Relaxed structures from a DFT study of the aqueous cleavage of the Si-O bond of Si(OSiH3)3-OH (a cluster model of SiO2) by HO2⁻ (keeping its O-O bond); 3 further explicit waters

They can include metastable forms and fragments. Learned potentials proposed many of the starting structures.

The reactants' complex (17 H, 9 O and 4 Si atoms, charge -1, singlet), relaxed in B3LYP-D4 in a continuum of water:
30
pbc="F F F"
Si 2.252 0.178 2.233
O 0.944 0.724 1.405
Si -0.511 0.301 0.778
O -1.538 1.504 1.215
Si -2.737 2.497 0.694
O -0.998 -1.041 1.592
Si -1.393 -2.628 1.451
O -0.469 0.077 -0.794
O 0.797 -2.054 -1.566
O 1.874 -2.05 -0.6
O 1.23 1.594 -2.126
O 3.346 -0.045 -1.66
O -2.786 -0.066 -2.109
H 2.052 -1.223 2.674
H 3.456 0.259 1.372
H 2.455 1.04 3.423
H -2.449 2.995 -0.673
H -2.821 3.644 1.628
H -4.035 1.778 0.687
H -2.076 -2.886 0.16
H -0.175 -3.471 1.537
H -2.304 -2.976 2.567
H 0.258 -1.24 -1.285
H 2.48 -1.346 -0.961
H 0.958 1.6 -3.055
H 0.539 1.044 -1.648
H 3.869 0.372 -0.959
H 2.62 0.604 -1.86
H -2.924 0.811 -2.494
H -1.915 0.004 -1.626

The products' complex (17 H, 9 O and 4 Si atoms, charge -1, singlet), relaxed in B3LYP-D4 in a continuum of water:
30
pbc="F F F"
Si 2.928 -0.411 0.597
O 1.396 -0.604 0.05
Si 0.123 0.59 -0.223
O -0.888 -0.125 0.892
Si -0.692 -1.197 2.121
O 1.088 1.841 0.311
Si 0.886 3.216 1.18
O -2.263 -2.61 -1.289
O -1.317 1.683 -0.522
O -1.132 2.56 -1.664
O -3.314 0.006 -1.253
O 0.095 0.262 -1.871
O 0.566 -2.913 -1.16
H 2.979 0.18 1.958
H 3.542 -1.763 0.658
H 3.749 0.429 -0.313
H -1.953 -1.195 2.902
H 0.422 -0.793 3.015
H -0.441 -2.573 1.632
H -0.087 3.009 2.283
H 0.422 4.341 0.332
H 2.203 3.573 1.762
H -2.539 -1.667 -1.278
H -0.759 1.941 -2.326
H -1.283 -2.614 -1.243
H -2.608 0.652 -0.985
H 0.82 -0.297 -2.184
H 0.929 -2.131 -0.678
H 0.692 -3.659 -0.555
H -3.566 0.269 -2.15

An intermediate (17 H, 9 O and 4 Si atoms, charge -1, singlet), relaxed in B3LYP-D4 in a continuum of water:
30
pbc="F F F"
Si -0.521 -1.04 -2.213
O 0.233 -0.208 -0.996
Si 0.354 -0.65 0.631
O -0.435 -2.184 0.335
Si -0.073 -3.759 0.523
O -0.906 -0.151 1.619
Si -2.338 -0.874 1.983
O 1.756 -1.434 1.111
O 1.059 0.973 1.09
O 2.444 1.168 0.709
O -0.37 3.224 0.911
O 1.866 1.859 -1.834
O 0.334 4.148 -1.545
H -1.969 -1.218 -1.959
H 0.111 -2.352 -2.488
H -0.36 -0.191 -3.422
H 1.089 -4.181 -0.304
H -1.252 -4.557 0.093
H 0.223 -4.104 1.939
H -3.061 0.066 2.878
H -2.16 -2.154 2.711
H -3.177 -1.104 0.782
H 2.489 -0.815 1.259
H 2.368 1.504 -0.227
H 0.15 2.375 0.975
H -1.298 2.953 0.968
H 1.36 2.706 -1.799
H 1.194 1.16 -1.675
H 0.851 4.958 -1.419
H 0.037 3.885 -0.635
